Relaxed structures from a DFT study of the gas-phase reaction Si(CH3)2(N(CH3)2)2 + Si(O)(OSiH3)3 → Si(CH3)2(N(CH3)2)(N(CH2)(CH3)) + Si(OH)(OSiH3)3; second reactant: a molecular model of a non-bridging oxygen, surface modeled: silica

They can include metastable forms and fragments. Learned potentials proposed many of the starting structures.

A free molecule (6 C, 17 H, 2 N and 1 Si atoms, doublet), relaxed in ωB97X-D3(BJ):
26
pbc="F F F"
C 0.125 2.753 0.132
H -0.309 3.587 -0.427
H 1.135 2.853 0.531
N -0.33 1.476 -0.161
C -1.624 1.392 -0.818
H -2.439 1.773 -0.176
H -1.847 0.345 -1.075
H -1.624 1.979 -1.753
Si 0.309 0.029 0.591
C -0.687 -0.418 2.106
H -1.755 -0.557 1.876
H -0.317 -1.333 2.595
H -0.61 0.408 2.831
C 2.077 0.383 1.069
H 2.142 1.159 1.847
H 2.682 0.711 0.21
H 2.53 -0.537 1.472
N 0.207 -1.254 -0.55
C 0.814 -1.087 -1.856
H 1.478 -0.209 -1.864
H 0.056 -0.934 -2.649
H 1.417 -1.971 -2.135
C -0.676 -2.396 -0.466
H -1.52 -2.324 -1.182
H -0.135 -3.335 -0.692
H -1.099 -2.492 0.543

The products' complex (6 C, 27 H, 2 N, 4 O and 5 Si atoms, doublet), relaxed in ωB97X-D3(BJ):
44
pbc="F F F"
C 0.769 -1.755 -2.11
H 1.394 -1.248 -1.363
H 0.486 -0.998 -2.866
H 1.391 -2.519 -2.612
N -0.395 -2.366 -1.489
C -1.224 -3.096 -2.426
H -1.623 -2.443 -3.227
H -2.077 -3.563 -1.915
H -0.646 -3.901 -2.917
Si -0.867 -1.939 0.1
C -2.26 -3.038 0.673
H -1.978 -4.103 0.652
H -3.172 -2.91 0.07
H -2.514 -2.773 1.712
C 0.576 -2.014 1.273
H 1.019 -3.021 1.23
H 1.36 -1.284 1.022
H 0.265 -1.831 2.313
N -1.458 -0.26 0.106
C -1.586 0.427 1.309
H -0.983 0.11 2.159
H -2.43 1.104 1.451
H 0.007 0.762 -0.506
C -2.419 0.11 -0.931
H -2.167 -0.405 -1.868
H -3.453 -0.157 -0.646
H -2.381 1.196 -1.115
O 0.725 1.366 -0.785
Si 1.557 2.128 0.382
O 2.762 2.914 -0.367
Si 3.396 2.816 -1.879
H 3.711 1.406 -2.225
H 4.645 3.617 -1.896
H 2.447 3.365 -2.881
O 2.175 1.073 1.457
Si 2.211 0.985 3.095
H 2.985 -0.225 3.464
H 0.835 0.866 3.645
H 2.858 2.19 3.673
O 0.667 3.191 1.227
Si -0.815 3.886 1.243
H -1.608 3.484 0.053
H -1.538 3.492 2.478
H -0.646 5.361 1.235
